Relaxed structures from a DFT study of these cases:
- trichloro(cyclopentadienyl)hafnium adsorbed on hydroxylated monoclinic ZrO2(-111), with 4.5 bridging OH per nm²
- the reaction HfCpCl3 → Hf(C5H5)Cl2* + Cl* (HfCpCl3 = trichloro(cyclopentadienyl)hafnium) on hydroxylated monoclinic ZrO2(-111), with 4.5 bridging OH per nm²
- the reaction O-H* + HfCpCl3 → O-HfCl3* + CpH (HfCpCl3 = trichloro(cyclopentadienyl)hafnium) on hydroxylated monoclinic ZrO2(-111), with 4.5 bridging OH per nm²
- the reaction O-H* + HfCpCl3 → O-Hf(C5H5)Cl2* + HCl (HfCpCl3 = trichloro(cyclopentadienyl)hafnium) on hydroxylated monoclinic ZrO2(-111), with 4.5 bridging OH per nm²

They can include metastable forms and reference structures, such as a clean host or a free molecule. Learned potentials proposed many of the starting structures, and made any amorphous part.

A slab (H12O78Zr36), relaxed in r2SCAN+rVV10 with the first 45 atoms held:
126
Lattice="11.9703 0 0 -4.9808 11.1149 0 0 0 30" pbc="T T F"
H 0.136 2.003 6.001
H 6.455 5.707 6.001
H 0.808 9.414 6
H 7.439 2.711 6.131
H 1.79 6.416 6.131
H -3.862 10.115 6.135
O -0.314 2.757 6.399
O 6.005 6.461 6.4
O 0.357 10.167 6.4
O 7.946 3.331 6.665
O 2.297 7.037 6.664
O -3.355 10.739 6.665
O 10.665 0.424 7.316
O 5.014 4.129 7.315
O -0.636 7.834 7.316
O 4.149 0.677 7.63
O 8.146 0.699 7.563
Zr 9.684 2.355 7.648
O -1.501 4.382 7.631
O 2.496 4.404 7.561
Zr 4.033 6.059 7.648
O -3.155 8.109 7.562
O 4.819 8.087 7.63
Zr -1.617 9.764 7.648
Zr 3.741 2.632 8.046
Zr -1.91 6.337 8.046
Zr 4.411 10.042 8.046
Zr 6.226 0.108 8.101
Zr 0.575 3.813 8.1
Zr 6.894 7.518 8.101
O 1.751 2.014 8.175
O 8.07 5.719 8.178
O 2.42 9.424 8.178
Zr 0.501 0.4 8.405
Zr 6.821 4.106 8.405
Zr 1.17 7.811 8.405
O 5.89 2.14 8.743
O 0.24 5.845 8.743
O 6.559 9.55 8.743
O -0.659 2.231 9.026
O 5.661 5.936 9.027
O 0.01 9.641 9.027
O 8.57 3.07 9.241
O 2.919 6.775 9.241
O -2.731 10.48 9.241
O 3.795 3.021 9.996
O -1.844 6.725 9.991
O 4.474 10.455 9.969
O 6.682 0.202 10.304
O 1.037 3.9 10.332
O 7.352 7.601 10.306
O 0.244 0.323 10.545
O 6.568 4.032 10.545
O 0.907 7.715 10.541
Zr 5.557 2.042 10.844
Zr 6.226 9.441 10.833
Zr -0.091 5.732 10.861
O 4.248 0.471 10.994
O -1.404 4.172 11.009
O 4.909 7.863 10.977
Zr 0.391 9.742 11.123
Zr -0.266 2.335 11.213
Zr 6.031 6.049 11.166
Zr 8.626 3.569 11.26
Zr 2.972 7.249 11.254
Zr -2.687 10.998 11.271
O 4.091 5.425 11.438
O -1.542 9.151 11.446
O 9.754 1.73 11.461
Zr 8.417 0.166 11.56
Zr 2.76 3.842 11.622
Zr -2.869 7.581 11.571
O 1.793 1.885 11.917
O 8.099 5.605 11.893
O 2.444 9.281 11.854
O 7.309 2.015 12.103
O 1.648 5.692 12.135
O -3.99 9.395 12.063
O 5.112 10.204 12.394
O 4.552 2.884 12.459
O -1.109 6.614 12.469
O 0.501 10.298 13.139
O -0.186 2.941 13.209
O 6.104 6.587 13.194
O 9.012 3.707 13.395
O 3.33 7.367 13.389
O -2.262 11.076 13.396
O 8.111 0.07 13.675
O 2.452 3.736 13.746
O -3.166 7.543 13.693
O 0.173 0.218 13.761
Zr 7.847 5.53 14.026
Zr 2.247 9.189 13.996
Zr 1.516 1.73 14.148
O 0.906 7.655 14.248
Zr 7.816 2.124 14.313
O 6.608 3.926 14.271
Zr 2.089 5.796 14.335
Zr -3.601 9.575 14.256
Zr 5.266 10.713 14.303
Zr 4.614 3.285 14.392
Zr -1.081 7.073 14.405
Zr -0.547 10.998 14.66
O 5.912 1.519 14.847
O 9.857 1.54 14.792
Zr -1.321 3.623 14.767
O 0.152 5.281 14.844
O 4.19 5.251 14.794
Zr 4.958 7.266 14.778
O 6.498 8.982 14.83
O -1.573 9.112 15.033
O 3.421 1.721 15.118
O -2.337 5.557 15.118
O 4.003 9.182 15.094
O 1.116 10.003 15.727
O 0.342 2.604 15.769
O 6.711 6.339 15.761
O -3.528 11.088 15.822
O 8.696 3.189 16.023
O 2.969 6.875 16.013
H 1.639 10.648 16.215
H 7.222 6.968 16.281
H 0.189 1.893 16.401
H 8.24 3.936 16.426
H 2.509 7.622 16.414
H -2.906 11.082 16.554

A slab (Cl3H11HfO78Zr36), relaxed in r2SCAN+rVV10 with the first 45 atoms held:
129
Lattice="11.9703 0 0 -4.9808 11.1149 0 0 0 30" pbc="T T F"
H 0.136 2.003 6.001
H 6.455 5.707 6.001
H 0.808 9.414 6
H 7.439 2.71 6.131
H 1.79 6.416 6.131
H -3.862 10.115 6.135
O -0.314 2.757 6.399
O 6.005 6.461 6.4
O 0.357 10.167 6.4
O 7.946 3.331 6.665
O 2.297 7.037 6.664
O -3.355 10.739 6.665
O 10.665 0.424 7.316
O 5.014 4.129 7.315
O -0.636 7.834 7.316
O 4.15 0.677 7.63
O 8.146 0.699 7.563
Zr 9.684 2.355 7.648
O -1.501 4.382 7.631
O 2.496 4.404 7.561
Zr 4.033 6.059 7.648
O -3.154 8.109 7.562
O 4.819 8.087 7.63
Zr -1.617 9.764 7.648
Zr 3.741 2.632 8.046
Zr -1.91 6.337 8.046
Zr 4.411 10.042 8.046
Zr 6.226 0.108 8.101
Zr 0.575 3.813 8.1
Zr 6.894 7.518 8.101
O 1.75 2.014 8.175
O 8.07 5.719 8.178
O 2.42 9.424 8.178
Zr 0.501 0.4 8.405
Zr 6.821 4.106 8.405
Zr 1.17 7.811 8.405
O 5.89 2.14 8.743
O 0.24 5.845 8.743
O 6.559 9.55 8.743
O -0.659 2.231 9.026
O 5.661 5.936 9.027
O 0.01 9.641 9.027
O 8.57 3.07 9.241
O 2.919 6.775 9.241
O -2.731 10.48 9.24
O 3.795 3.007 9.981
O -1.862 6.689 9.991
O 4.471 10.42 9.989
O 6.688 0.197 10.318
O 1.019 3.904 10.318
O 7.354 7.588 10.328
O 0.235 0.315 10.546
O 6.573 4.017 10.544
O 0.911 7.725 10.541
Zr 5.552 2.03 10.835
Zr -0.09 5.741 10.844
Zr 6.226 9.442 10.866
O 4.25 0.468 11.032
O 4.921 7.873 11.025
O -1.402 4.165 11.081
Zr -0.274 2.333 11.19
Zr 6.041 6.034 11.175
Zr 0.387 9.746 11.168
Zr -2.686 10.963 11.249
Zr 8.63 3.547 11.28
Zr 2.972 7.265 11.254
O 9.737 1.726 11.438
O 4.085 5.442 11.394
O -1.568 9.131 11.389
Zr 8.443 0.137 11.578
Zr 2.772 3.876 11.571
Zr -2.877 7.567 11.588
O 1.792 1.878 11.854
O 8.107 5.54 11.926
O 2.451 9.285 11.884
O 7.294 1.995 12.117
O 1.651 5.707 12.106
O -3.996 9.405 12.095
O 4.565 2.96 12.408
O -1.095 6.623 12.436
O 5.206 10.298 12.461
O -0.236 2.745 13.229
O 6.083 6.478 13.2
O 0.422 10.161 13.187
O 3.333 7.359 13.39
O -2.323 11.06 13.378
O 8.942 3.592 13.548
O 8.132 0.054 13.682
O 2.44 3.744 13.66
O -3.229 7.461 13.671
Zr 1.533 1.747 14.007
Zr 2.167 9.183 14.027
Zr 7.821 5.478 14.068
O 0.223 0.161 14.206
Zr 7.64 2.022 14.259
Zr 2.149 5.796 14.315
O 0.947 7.586 14.317
Zr -3.581 9.485 14.315
Zr 4.552 3.245 14.359
Zr -1.069 7.006 14.373
O 5.711 1.418 14.521
O 6.59 3.84 14.502
Zr 5.254 10.646 14.458
O 6.444 8.869 14.703
O 0.196 5.223 14.794
O 4.174 5.214 14.77
Zr 4.959 7.256 14.786
O -1.49 8.935 14.773
Zr -0.719 10.944 14.767
Zr -1.203 3.704 14.851
O 3.312 1.766 15.133
O -2.336 5.51 15.076
O 3.958 9.166 15.116
O 9.589 1.533 15.202
O 0.526 2.546 15.683
O 1.045 10.03 15.74
O 6.69 6.337 15.758
O 3.044 6.829 16.031
O -2.708 10.546 15.988
H 1.536 10.593 16.35
H 1.78 0.117 16.452
H 0.895 2.864 16.511
H 6.561 5.692 16.461
H 2.603 7.573 16.458
O 10.336 3.504 16.85
Cl 7.253 1.882 17.058
Cl 5.999 10.845 17.182
Hf 9.687 1.816 17.297
Cl 9.657 1.835 19.667

A slab (H12O78Zr36), relaxed in r2SCAN+rVV10 with the first 45 atoms held:
126
Lattice="11.9703 0 0 -4.9808 11.1149 0 0 0 30" pbc="T T F"
H 0.136 2.003 6.001
H 6.455 5.707 6.001
H 0.808 9.414 6
H 7.439 2.71 6.131
H 1.79 6.416 6.131
H -3.862 10.115 6.135
O -0.314 2.757 6.399
O 6.005 6.461 6.4
O 0.357 10.167 6.4
O 7.946 3.331 6.665
O 2.297 7.037 6.664
O -3.355 10.739 6.665
O 10.665 0.424 7.316
O 5.014 4.129 7.315
O -0.636 7.834 7.316
O 4.15 0.677 7.63
O 8.146 0.699 7.563
Zr 9.684 2.355 7.648
O -1.501 4.382 7.631
O 2.496 4.404 7.561
Zr 4.033 6.059 7.648
O -3.154 8.109 7.562
O 4.819 8.087 7.63
Zr -1.617 9.764 7.648
Zr 3.741 2.632 8.046
Zr -1.91 6.337 8.046
Zr 4.411 10.042 8.046
Zr 6.226 0.108 8.101
Zr 0.575 3.813 8.1
Zr 6.894 7.518 8.101
O 1.75 2.014 8.175
O 8.07 5.719 8.178
O 2.42 9.424 8.178
Zr 0.501 0.4 8.405
Zr 6.821 4.106 8.405
Zr 1.17 7.811 8.405
O 5.89 2.14 8.743
O 0.24 5.845 8.743
O 6.559 9.55 8.743
O -0.659 2.231 9.026
O 5.661 5.936 9.027
O 0.01 9.641 9.027
O 8.57 3.07 9.241
O 2.919 6.775 9.241
O -2.731 10.48 9.24
O 3.799 3.006 9.992
O -1.863 6.698 9.991
O 4.477 10.415 9.983
O 6.68 0.198 10.31
O 1.029 3.903 10.327
O 7.353 7.598 10.321
O 6.572 4.022 10.543
O 0.902 7.717 10.54
O 0.238 0.314 10.55
Zr 5.543 2.034 10.832
Zr -0.087 5.74 10.848
Zr 6.236 9.437 10.855
O 4.247 0.467 11.028
O 4.918 7.876 11.026
O -1.399 4.166 11.057
Zr -0.271 2.335 11.199
Zr 6.038 6.041 11.175
Zr 0.379 9.743 11.166
Zr 8.635 3.57 11.27
Zr 2.968 7.256 11.258
Zr -2.688 10.963 11.263
O 9.729 1.732 11.441
O 4.089 5.433 11.404
O -1.567 9.133 11.405
Zr 8.431 0.138 11.543
Zr 2.776 3.866 11.595
Zr -2.881 7.566 11.593
O 1.808 1.871 11.863
O 8.092 5.568 11.912
O 2.438 9.272 11.862
O 7.294 2.001 12.099
O 1.655 5.702 12.113
O -4.006 9.402 12.111
O -1.115 6.607 12.434
O 5.208 10.312 12.443
O 4.601 2.935 12.454
O -0.213 2.737 13.217
O 6.078 6.498 13.205
O 0.427 10.213 13.188
O 3.338 7.363 13.396
O -2.34 11.053 13.399
O 8.932 3.659 13.489
O 8.079 0.021 13.617
O 2.456 3.743 13.674
O -3.23 7.463 13.687
Zr 1.53 1.759 14.029
Zr 2.174 9.175 14.014
Zr 7.824 5.492 14.071
Zr 7.711 2.022 14.181
O 0.219 0.161 14.281
Zr 2.122 5.784 14.331
O 0.932 7.583 14.267
Zr -3.584 9.488 14.342
Zr 4.598 3.247 14.408
Zr -1.074 6.977 14.376
Zr 5.213 10.719 14.391
O 6.636 3.842 14.577
O 5.827 1.433 14.8
O 0.177 5.22 14.784
O 4.18 5.206 14.817
Zr 4.959 7.28 14.787
O -1.483 8.926 14.797
O 6.439 8.902 14.788
Zr -0.697 10.93 14.782
Zr -1.267 3.619 14.894
O 9.58 1.561 14.984
O 3.347 1.747 15.11
O -2.358 5.498 15.122
O 3.958 9.218 15.117
O 0.508 2.56 15.679
O 6.66 6.335 15.782
O 1.05 9.961 15.757
O 3.017 6.866 16.023
O -2.681 10.551 16.025
H 6.417 5.581 16.33
H 1.571 10.577 16.283
H 1.851 0.181 16.441
H 2.565 7.616 16.427
H 0.523 2.638 16.635
O 10.363 3.536 16.875
H 9.973 4.337 17.236

A slab (C5Cl2H16HfO78Zr36), relaxed in r2SCAN+rVV10 with the first 45 atoms held:
138
Lattice="11.9703 0 0 -4.9808 11.1149 0 0 0 30" pbc="T T F"
H 0.136 2.003 6.001
H 6.455 5.707 6.001
H 0.808 9.414 6
H 7.439 2.71 6.131
H 1.79 6.416 6.131
H -3.862 10.115 6.135
O -0.314 2.757 6.399
O 6.005 6.461 6.4
O 0.357 10.167 6.4
O 7.946 3.331 6.665
O 2.297 7.037 6.664
O -3.355 10.739 6.665
O 10.665 0.424 7.316
O 5.014 4.129 7.315
O -0.636 7.834 7.316
O 4.15 0.677 7.63
O 8.146 0.699 7.563
Zr 9.684 2.355 7.648
O -1.501 4.382 7.631
O 2.496 4.404 7.561
Zr 4.033 6.059 7.648
O -3.154 8.109 7.562
O 4.819 8.087 7.63
Zr -1.617 9.764 7.648
Zr 3.741 2.632 8.046
Zr -1.91 6.337 8.046
Zr 4.411 10.042 8.046
Zr 6.226 0.108 8.101
Zr 0.575 3.813 8.1
Zr 6.894 7.518 8.101
O 1.75 2.014 8.175
O 8.07 5.719 8.178
O 2.42 9.424 8.178
Zr 0.501 0.4 8.405
Zr 6.821 4.106 8.405
Zr 1.17 7.811 8.405
O 5.89 2.14 8.743
O 0.24 5.845 8.743
O 6.559 9.55 8.743
O -0.659 2.231 9.026
O 5.661 5.936 9.027
O 0.01 9.641 9.027
O 8.57 3.07 9.241
O 2.919 6.775 9.241
O -2.731 10.48 9.24
O 3.79 2.999 9.993
O -1.856 6.703 9.985
O 4.464 10.436 9.985
O 6.688 0.2 10.32
O 1.03 3.893 10.309
O 7.346 7.589 10.322
O 0.241 0.322 10.538
O 6.569 4.014 10.544
O 0.913 7.725 10.546
Zr 5.564 2.031 10.85
Zr -0.088 5.732 10.839
Zr 6.215 9.445 10.858
O 4.252 0.472 11.032
O 4.916 7.869 11.028
Zr -0.26 2.325 11.148
O -1.405 4.167 11.065
Zr 6.034 6.028 11.164
Zr 0.388 9.753 11.168
Zr 8.618 3.536 11.282
Zr 2.967 7.256 11.259
Zr -2.685 10.982 11.267
O 9.752 1.733 11.447
O 4.078 5.429 11.392
O -1.563 9.14 11.415
Zr 8.434 0.161 11.594
Zr 2.77 3.852 11.597
Zr -2.883 7.577 11.567
O 1.784 1.873 11.901
O 8.108 5.544 11.914
O 2.447 9.293 11.897
O 7.295 1.996 12.14
O 1.646 5.686 12.111
O -3.998 9.421 12.075
O 4.576 2.95 12.443
O -1.099 6.614 12.42
O 5.188 10.3 12.435
O -0.171 2.837 13.16
O 6.081 6.441 13.19
O 0.42 10.209 13.189
O 3.331 7.331 13.383
O -2.334 11.087 13.406
O 8.931 3.609 13.52
O -3.229 7.486 13.642
O 8.139 0.08 13.716
O 2.437 3.741 13.708
Zr 2.157 9.196 14.031
Zr 1.47 1.774 14.112
Zr 7.816 5.493 14.051
O 0.216 0.158 14.179
Zr 2.162 5.789 14.324
Zr -1.056 7.054 14.339
O 0.953 7.591 14.298
Zr -3.585 9.495 14.293
Zr 7.715 2.013 14.431
Zr 4.58 3.235 14.394
Zr 5.234 10.638 14.428
Zr -1.209 3.741 14.637
O 6.641 3.834 14.609
O 6.447 8.832 14.625
O 5.755 1.435 14.652
O 0.199 5.236 14.799
O 4.198 5.204 14.796
Zr 4.963 7.258 14.765
O -1.494 8.96 14.786
Zr -0.712 10.961 14.78
O -2.322 5.583 15.034
O 9.824 1.551 15.064
O 3.948 9.139 15.075
O 3.299 1.777 15.161
O 1.039 10.013 15.744
O 0.164 2.462 15.794
O 6.678 6.331 15.774
O 3.036 6.828 16.038
O -2.743 10.55 16.005
H 6.415 5.559 16.288
H 1.571 10.617 16.292
H 2.599 7.591 16.432
H 1.745 0.112 16.482
O 9.652 3.571 16.508
H 9.544 4.429 16.922
Cl 5.883 10.514 17.048
Cl 7.792 1.318 17.062
Hf 10.658 1.864 17.061
H 0.771 3.921 18.223
H 1.374 1.345 18.658
C 0.119 3.185 18.668
C 0.43 1.821 18.88
C -1.212 3.392 19.082
H -1.748 4.328 19.054
C 11.264 1.197 19.444
C 10.239 2.159 19.549
H 11.182 0.157 19.713
H 9.237 1.988 19.913

A slab (C5Cl2H16HfO78Zr36), relaxed in r2SCAN+rVV10 with the first 45 atoms held:
138
Lattice="11.9703 0 0 -4.9808 11.1149 0 0 0 30" pbc="T T F"
H 0.136 2.003 6.001
H 6.455 5.707 6.001
H 0.808 9.414 6
H 7.439 2.71 6.131
H 1.79 6.416 6.131
H -3.862 10.115 6.135
O -0.314 2.757 6.399
O 6.005 6.461 6.4
O 0.357 10.167 6.4
O 7.946 3.331 6.665
O 2.297 7.037 6.664
O -3.355 10.739 6.665
O 10.665 0.424 7.316
O 5.014 4.129 7.315
O -0.636 7.834 7.316
O 4.15 0.677 7.63
O 8.146 0.699 7.563
Zr 9.684 2.355 7.648
O -1.501 4.382 7.631
O 2.496 4.404 7.561
Zr 4.033 6.059 7.648
O -3.154 8.109 7.562
O 4.819 8.087 7.63
Zr -1.617 9.764 7.648
Zr 3.741 2.632 8.046
Zr -1.91 6.337 8.046
Zr 4.411 10.042 8.046
Zr 6.226 0.108 8.101
Zr 0.575 3.813 8.1
Zr 6.894 7.518 8.101
O 1.75 2.014 8.175
O 8.07 5.719 8.178
O 2.42 9.424 8.178
Zr 0.501 0.4 8.405
Zr 6.821 4.106 8.405
Zr 1.17 7.811 8.405
O 5.89 2.14 8.743
O 0.24 5.845 8.743
O 6.559 9.55 8.743
O -0.659 2.231 9.026
O 5.661 5.936 9.027
O 0.01 9.641 9.027
O 8.57 3.07 9.241
O 2.919 6.775 9.241
O -2.731 10.48 9.24
O 3.791 3 9.992
O -1.857 6.701 9.985
O 4.464 10.436 9.986
O 6.688 0.198 10.319
O 1.029 3.893 10.308
O 7.347 7.588 10.324
O 0.241 0.321 10.538
O 6.569 4.015 10.543
O 0.914 7.725 10.547
Zr 5.565 2.03 10.849
Zr -0.089 5.732 10.839
Zr 6.214 9.446 10.859
O 4.252 0.471 11.034
O 4.916 7.87 11.03
Zr -0.26 2.325 11.148
O -1.406 4.167 11.069
Zr 6.035 6.028 11.164
Zr 0.389 9.753 11.168
Zr 8.617 3.534 11.282
Zr 2.966 7.257 11.259
Zr -2.684 10.98 11.266
O 9.753 1.733 11.445
O 4.078 5.43 11.39
O -1.563 9.139 11.413
Zr 8.435 0.163 11.596
Zr 2.771 3.853 11.594
Zr -2.883 7.576 11.569
O 1.786 1.873 11.896
O 8.108 5.541 11.918
O 2.449 9.294 11.9
O 7.296 1.995 12.133
O 1.645 5.685 12.11
O -3.998 9.421 12.079
O 4.575 2.953 12.438
O -1.098 6.615 12.421
O 5.192 10.304 12.438
O -0.172 2.832 13.16
O 6.08 6.441 13.191
O 0.419 10.202 13.188
O 3.328 7.327 13.383
O -2.334 11.086 13.406
O 8.93 3.601 13.527
O -3.23 7.483 13.645
O 8.145 0.085 13.721
O 2.439 3.74 13.704
Zr 2.155 9.195 14.032
Zr 1.478 1.773 14.103
Zr 7.814 5.491 14.054
O 0.22 0.155 14.195
Zr 2.162 5.787 14.325
Zr -1.057 7.049 14.341
O 0.953 7.59 14.306
Zr -3.583 9.494 14.298
Zr 7.712 2.01 14.447
Zr 4.581 3.234 14.39
Zr 5.236 10.637 14.433
O 5.751 1.432 14.632
Zr -1.212 3.738 14.637
O 6.639 3.832 14.609
O 6.448 8.833 14.632
O 0.197 5.233 14.795
O 4.197 5.203 14.794
Zr 4.962 7.256 14.766
O -1.494 8.956 14.784
Zr -0.711 10.959 14.782
O -2.323 5.575 15.035
O 9.843 1.555 15.079
O 3.947 9.136 15.069
O 3.302 1.777 15.162
O 1.04 10.018 15.743
O 0.208 2.464 15.781
O 6.678 6.331 15.774
O 3.04 6.827 16.039
O -2.725 10.55 16.011
H 6.42 5.563 16.297
H 1.568 10.628 16.288
H 2.602 7.59 16.434
H 1.784 0.129 16.486
O 9.705 3.562 16.542
Cl 7.744 1.35 17.042
Hf 10.733 1.854 17.048
H 9.608 4.402 16.996
Cl 5.829 10.499 17.072
H 1.579 2.694 18.284
H -0.354 4.518 18.495
C 0.595 2.523 18.692
C -0.434 3.482 18.79
C 0.086 1.291 19.147
H 0.62 0.354 19.175
C 10.388 2.843 19.324
C 10.708 1.488 19.541
H 9.426 3.299 19.505
H 10.036 0.727 19.909

A slab (C5Cl2H16HfO78Zr36), relaxed in r2SCAN+rVV10 with the first 45 atoms held:
138
Lattice="11.9703 0 0 -4.9808 11.1149 0 0 0 30" pbc="T T F"
H 0.136 2.003 6.001
H 6.455 5.707 6.001
H 0.808 9.414 6
H 7.439 2.711 6.131
H 1.79 6.416 6.131
H -3.862 10.115 6.135
O -0.314 2.757 6.399
O 6.005 6.461 6.4
O 0.357 10.167 6.4
O 7.946 3.331 6.665
O 2.297 7.037 6.664
O -3.355 10.739 6.665
O 10.665 0.424 7.316
O 5.014 4.129 7.315
O -0.636 7.834 7.316
O 4.149 0.677 7.63
O 8.146 0.699 7.563
Zr 9.684 2.355 7.648
O -1.501 4.382 7.631
O 2.496 4.404 7.561
Zr 4.033 6.059 7.648
O -3.155 8.109 7.562
O 4.819 8.087 7.63
Zr -1.617 9.764 7.648
Zr 3.741 2.632 8.046
Zr -1.91 6.337 8.046
Zr 4.411 10.042 8.046
Zr 6.226 0.108 8.101
Zr 0.575 3.813 8.1
Zr 6.894 7.518 8.101
O 1.751 2.014 8.175
O 8.07 5.719 8.178
O 2.42 9.424 8.178
Zr 0.501 0.4 8.405
Zr 6.821 4.106 8.405
Zr 1.17 7.811 8.405
O 5.89 2.14 8.743
O 0.24 5.845 8.743
O 6.559 9.55 8.743
O -0.659 2.231 9.026
O 5.661 5.936 9.027
O 0.01 9.641 9.027
O 8.57 3.07 9.241
O 2.919 6.775 9.241
O -2.731 10.48 9.241
O 3.803 3.012 9.992
O -1.853 6.737 9.975
O 4.477 10.431 9.995
O 6.686 0.211 10.317
O 1.039 3.889 10.308
O 7.343 7.62 10.321
O 6.558 4.016 10.546
O 0.901 7.715 10.541
O 0.247 0.319 10.55
Zr -0.096 5.733 10.838
Zr 5.565 2.032 10.856
Zr 6.216 9.457 10.874
O 4.241 0.469 11.002
O -1.407 4.165 10.983
O 4.915 7.87 11.03
Zr 0.384 9.755 11.139
Zr -0.276 2.343 11.166
Zr 6.041 6.044 11.161
Zr 8.621 3.56 11.254
Zr 2.972 7.247 11.261
Zr -2.68 10.967 11.267
O 9.75 1.733 11.411
O 4.098 5.423 11.424
O -1.554 9.138 11.428
Zr 8.448 0.168 11.599
Zr 2.779 3.852 11.583
Zr -2.885 7.577 11.571
O 2.448 9.29 11.808
O 1.793 1.868 11.899
O 8.094 5.594 11.85
O 7.308 1.991 12.124
O 1.654 5.676 12.085
O -3.998 9.421 12.122
O -1.172 6.537 12.414
O 4.547 2.893 12.469
O 5.196 10.285 12.497
O -0.178 2.884 13.171
O 6.103 6.497 13.212
O 0.437 10.294 13.173
O 8.977 3.691 13.37
O 3.365 7.342 13.419
O -2.296 11.066 13.427
O 8.095 0.027 13.703
O 2.475 3.786 13.699
O -3.199 7.481 13.684
Zr 2.15 9.174 13.909
Zr 1.525 1.784 14.038
Zr 7.883 5.47 14.003
O 0.88 7.574 13.957
O 0.253 0.189 14.3
Zr 7.749 2.078 14.332
O 6.57 3.875 14.268
Zr 2.058 5.814 14.279
Zr -1.067 6.984 14.343
Zr -3.537 9.514 14.344
Zr 4.578 3.303 14.414
Zr 5.219 10.705 14.485
O 9.868 1.584 14.601
Zr -1.348 3.564 14.75
O 0.174 5.229 14.837
Zr 5.077 7.243 14.805
O -1.434 8.933 14.821
O 6.459 8.919 14.804
Zr -0.631 10.945 14.794
O 5.815 1.489 14.858
O 4.069 5.306 15.027
O 3.326 1.78 15.119
O -2.318 5.471 15.106
O 3.855 9.06 15.168
O 0.379 2.59 15.75
O 6.819 6.232 15.687
O 1.293 9.825 15.712
O 8.697 3.127 15.991
O -2.632 10.548 16.052
O 2.282 7.035 16.176
H 0.876 3.189 16.316
H 8.255 3.859 16.435
H 1.891 0.177 16.46
H 7.154 6.603 16.506
H 2.86 6.492 16.733
Hf 2.646 9.068 16.992
Cl 4.194 11.082 17.115
Cl 4.861 7.612 17.503
H -0.339 9.712 17.938
H 0.451 7.2 18.363
C 0.574 9.418 18.434
C 0.989 8.089 18.655
H 6.567 0.242 18.854
C 1.585 10.279 18.912
C 2.249 8.125 19.298
C 2.621 9.476 19.455
H 2.84 7.271 19.59
H 3.545 9.837 19.878

A slab (C5Cl3H17HfO78Zr36), relaxed in r2SCAN+rVV10 with the first 45 atoms held:
140
Lattice="11.9703 0 0 -4.9808 11.1149 0 0 0 30" pbc="T T F"
H 0.136 2.003 6.001
H 6.455 5.707 6.001
H 0.808 9.414 6
H 7.439 2.711 6.131
H 1.79 6.416 6.131
H -3.862 10.115 6.135
O -0.314 2.757 6.399
O 6.005 6.461 6.4
O 0.357 10.167 6.4
O 7.946 3.331 6.665
O 2.297 7.037 6.664
O -3.355 10.739 6.665
O 10.665 0.424 7.316
O 5.014 4.129 7.315
O -0.636 7.834 7.316
O 4.149 0.677 7.63
O 8.146 0.699 7.563
Zr 9.684 2.355 7.648
O -1.501 4.382 7.631
O 2.496 4.404 7.561
Zr 4.033 6.059 7.648
O -3.155 8.109 7.562
O 4.819 8.087 7.63
Zr -1.617 9.764 7.648
Zr 3.741 2.632 8.046
Zr -1.91 6.337 8.046
Zr 4.411 10.042 8.046
Zr 6.226 0.108 8.101
Zr 0.575 3.813 8.1
Zr 6.894 7.518 8.101
O 1.751 2.014 8.175
O 8.07 5.719 8.178
O 2.42 9.424 8.178
Zr 0.501 0.4 8.405
Zr 6.821 4.106 8.405
Zr 1.17 7.811 8.405
O 5.89 2.14 8.743
O 0.24 5.845 8.743
O 6.559 9.55 8.743
O -0.659 2.231 9.026
O 5.661 5.936 9.027
O 0.01 9.641 9.027
O 8.57 3.07 9.241
O 2.919 6.775 9.241
O -2.731 10.48 9.241
O 3.802 3.027 9.972
O -1.856 6.707 9.987
O 4.474 10.43 9.992
O 6.691 0.194 10.316
O 1.019 3.904 10.311
O 7.353 7.593 10.325
O 0.235 0.316 10.544
O 6.572 4.019 10.548
O 0.915 7.732 10.543
Zr 5.557 2.028 10.833
Zr -0.089 5.744 10.842
Zr 6.221 9.445 10.871
O 4.246 0.464 10.997
O 4.914 7.875 11.005
O -1.405 4.169 11.058
Zr -0.276 2.335 11.173
Zr 6.044 6.038 11.18
Zr 0.39 9.755 11.167
Zr -2.683 10.966 11.248
Zr 8.627 3.55 11.28
Zr 2.973 7.272 11.257
O 9.746 1.734 11.447
O 4.096 5.439 11.422
O -1.559 9.135 11.406
Zr 8.447 0.144 11.589
Zr 2.77 3.874 11.558
Zr -2.878 7.571 11.579
O 1.782 1.882 11.848
O 8.119 5.553 11.913
O 2.452 9.296 11.895
O 7.303 1.987 12.102
O 1.652 5.71 12.097
O -3.994 9.406 12.094
O 4.504 2.874 12.398
O -1.105 6.608 12.432
O 5.206 10.295 12.479
O -0.225 2.795 13.218
O 6.11 6.573 13.184
O 0.445 10.242 13.185
O 3.345 7.365 13.388
O -2.315 11.067 13.374
O 9 3.606 13.556
O 8.158 0.103 13.701
O 2.45 3.764 13.655
O -3.213 7.466 13.672
Zr 1.556 1.752 13.998
Zr 2.173 9.206 14.037
O 6.537 3.894 14.083
Zr 7.84 5.495 14.05
O 0.226 0.18 14.179
Zr 7.632 2.073 14.267
Zr 4.551 3.274 14.332
Zr 2.157 5.811 14.309
O 0.946 7.598 14.255
Zr -3.573 9.498 14.306
Zr -1.067 7.019 14.363
Zr 5.262 10.672 14.483
O 5.756 1.479 14.677
O 6.46 8.902 14.744
Zr -1.172 3.709 14.809
O 0.195 5.243 14.791
O 4.184 5.23 14.781
Zr 4.976 7.273 14.77
O -1.482 8.95 14.762
Zr -0.7 10.959 14.778
O 3.322 1.761 15.108
O -2.314 5.506 15.108
O 3.974 9.178 15.102
O 9.534 1.573 15.322
O 0.543 2.596 15.632
O 6.694 6.297 15.729
O 1.032 10.002 15.714
O 3.021 6.856 16.021
O -2.704 10.55 15.987
H 1.531 10.427 16.434
H 1.775 0.105 16.464
H 6.608 5.669 16.455
H 2.59 7.602 16.453
H 0.671 2.553 16.581
Cl 7.391 3.099 16.799
O -1.537 3.438 16.927
Cl 6.122 10.987 17.159
Hf 9.448 1.703 17.405
H -1.417 4.078 17.653
Cl 7.794 0.017 18.025
C 10.242 1.8 19.711
H 0.449 2.243 19.673
C -0.568 2.61 19.696
C 9.108 2.674 19.716
C -0.965 3.958 19.723
C 9.6 3.997 19.724
H -0.304 4.814 19.73
H 8.99 4.89 19.716
H 10.221 0.735 19.906
H 8.081 2.381 19.889
